Relaxed structures: Pbam Ti9Se2(010) on P2/c LuTaO4(11-1)

2 cells of Ti9Se2(010) on 1 of LuTaO4(11-1), with [001] along [101]; the film is strained by −1.0% and −3.6% in the plane and +2.1% along its normal. The learned potential PET-MAD placed the film on the substrate, for up to three pairs of terminations. DFT then relaxed up to 6 Å on each side of the interface, with the rest of the substrate held and the rest of the film rigid, and the same atoms of each slab alone.

The strained slab of Pbam Ti9Se2(010) alone (8 Se and 36 Ti atoms), relaxed in r2SCAN+rVV10:
44
Lattice="6.8425 0 0 3.2964 6.5736 0 0 0 28" pbc="T T F"
Se 5.691 5.726 6.915
Se 9.052 5.717 6.927
Ti 0.634 1.056 7.058
Ti 4.062 1.183 7.212
Ti 2.111 3.2 7.906
Ti 5.908 3.195 7.866
Ti 3.973 5.116 8.801
Ti 7.371 5.187 8.917
Ti 2.31 0.754 9.213
Ti 5.81 0.75 9.204
Ti 4.028 2.626 9.866
Ti 7.441 2.527 10.217
Ti 2.317 4.417 10.949
Ti 5.638 4.417 10.972
Ti 0.648 0.007 11.331
Ti 7.373 6.555 11.306
Ti 2.327 1.937 12.279
Ti 5.748 1.937 12.279
Se 5.665 5.987 13.182
Se 9.086 5.987 13.182
Ti 3.989 4.029 13.368
Ti 7.41 4.029 13.368
Ti 0.629 0.747 14.638
Ti 4.05 0.747 14.638
Se 2.305 2.7 14.826
Se 5.727 2.7 14.826
Ti 5.685 5.22 15.726
Ti 9.106 5.22 15.726
Ti 4.01 3.246 16.662
Ti 7.431 3.246 16.662
Ti 2.335 1.116 16.998
Ti 5.756 1.116 16.998
Ti 3.962 5.837 17.956
Ti 7.383 5.837 17.956
Ti 2.285 3.968 18.789
Ti 5.707 3.968 18.789
Ti 4.03 1.825 19.105
Ti 7.451 1.825 19.105
Ti 5.67 6.434 20.08
Ti 9.092 6.434 20.08
Ti 4.005 4.34 20.866
Ti 7.426 4.34 20.866
Se 2.311 2.378 20.997
Se 5.732 2.378 20.997
